Relaxed crystal structures

RbNdO2 (R-3m), relaxed in r2SCAN:
{"group": "R-3m", "cell": {"a": 3.647, "c": 19.681}, "sites": [["Rb", "3a", 0, 0, 0], ["Nd", "3b", 0, 0, 0.5], ["O", "6c", 0, 0, 0.2275]]}

CsAlO2 (Fd-3m), relaxed in PBEsol:
{"group": "Fd-3m", "origin": 2, "cell": {"a": 8.115}, "sites": [["Cs", "8a", 0.125, 0.125, 0.125], ["Al", "8b", 0.375, 0.375, 0.375], ["O", "16d", 0.5, 0.5, 0.5]]}
